Relaxed point defects in Cu2HgGeTeS3 (Cm)

Each is one defect in a periodic cell, named by the atoms that it adds and removes. Nearby atoms may have rearranged, and its site needn't be the most stable one. Unless it was free, the lattice is the bulk crystal's, which may come from another functional.

Ge in place of one Cu atom (Cu11Ge7Hg6S18Te6, charge +3), loosely relaxed in r2SCAN:
48
Lattice="3.8904 -8.0132 -5.4374 4.1641 -8.0132 5.4294 -8.0545 -8.0132 0.0079" pbc="T T T"
S -2.215 -13.862 -4.302
S 1.868 -9.857 -4.316
Hg 1.961 -12.074 -2.885
Ge -2.264 -11.932 -2.902
Ge 1.824 -8.115 -2.893
Hg -2.056 -16.275 -2.783
S 0.087 -8.029 -1.455
Te -0.214 -19.87 -1.356
S 0.078 -16.063 -1.439
S -3.952 -12.049 -1.414
S 4.095 -12.042 -1.43
Te -0.261 -12.063 -1.302
Te -4.256 -8.068 -1.265
Te 3.79 -7.979 -1.266
Te -0.261 -4.023 -1.269
Te 3.749 -16.055 -1.23
Ge -0.04 -22.159 -0.07
Cu 4.041 -10.226 -0.06
Cu 4.065 -18.299 -0.015
Cu 0.061 -14.276 -0.007
Cu -4.015 -13.788 0.048
Cu 4.105 -13.812 -0.009
Cu -3.955 -10.277 0.012
Cu 0.007 -9.814 -0.028
Cu -0.006 -6.266 -0.002
Cu -4.071 -5.857 -0.018
Cu -0.008 -1.808 0.044
Cu 0.047 -17.71 0.135
S 2.053 -18.199 1.112
S -2.052 -17.731 1.095
S -1.986 -14.161 1.086
S 2.057 -13.807 1.088
S -6.002 -10.297 1.079
S 2.034 -10.241 1.058
S -2 -9.813 1.109
S -2.039 -6.229 1.091
S 2.012 -5.854 1.099
S 6.066 -14.187 1.162
Hg 1.885 -8.081 2.417
Ge -2.028 -15.926 2.494
Hg -1.764 -11.986 2.476
Ge 1.94 -12.019 2.495
Ge -2.085 -8.009 2.514
Ge 1.84 -4.067 2.466
Hg 2.109 -15.941 2.562
Hg -1.91 -19.69 2.723
S 0.235 -12.065 4.011
S -3.847 -16.048 4.077

Ge in place of one Cu atom (Cu11Ge7Hg6S18Te6, charge +1), loosely relaxed in r2SCAN:
48
Lattice="3.8904 -8.0132 -5.4374 4.1641 -8.0132 5.4294 -8.0545 -8.0132 0.0079" pbc="T T T"
S 1.894 -9.791 -4.346
S -1.889 -13.661 -4.215
Hg -2.033 -15.941 -2.858
Hg 1.947 -12.01 -2.917
Ge -2.134 -11.877 -2.87
Ge 1.713 -8.027 -2.908
S 4.091 -12.011 -1.452
S 0.088 -16.094 -1.423
S -3.899 -11.992 -1.438
S 0.045 -8.081 -1.389
Te 3.762 -16.003 -1.292
Te 3.748 -7.975 -1.328
Te -0.258 -4.074 -1.273
Te -0.254 -20.193 -1.187
Te -0.201 -12.008 -1.219
Te -4.367 -7.984 -1.249
Cu 4.078 -10.204 -0.058
Cu 4.076 -18.211 -0.018
Cu 0.095 -17.862 0.014
Cu -0.017 -14.28 -0.043
Cu -3.984 -13.781 -0.027
Cu 3.876 -13.769 -0.042
Cu -3.996 -10.217 0.008
Cu 0.064 -6.287 0.002
Cu -3.869 -5.725 -0.018
Cu 0.056 -1.838 0.03
Cu -0.012 -9.819 0.073
Ge -0.025 -22.671 0.178
S -1.967 -17.825 1.016
S 2.085 -18.131 1.128
S -2.015 -14.202 1.084
S 1.929 -13.813 1.129
S 2.056 -10.227 1.05
S -1.942 -6.234 1.108
S 2.052 -5.763 1.059
S 5.78 -14.167 1.202
S -5.988 -10.212 1.175
S -2.028 -9.853 1.158
Hg 1.906 -7.99 2.348
Ge -2.084 -16.038 2.416
Ge 1.942 -11.985 2.487
Ge -2.099 -8.025 2.516
Ge 1.923 -4.028 2.528
Hg 2.061 -15.949 2.619
Hg -1.909 -12.048 2.606
Hg -1.895 -19.814 2.667
S 4.135 -8.314 3.705
S 0.244 -11.98 3.992
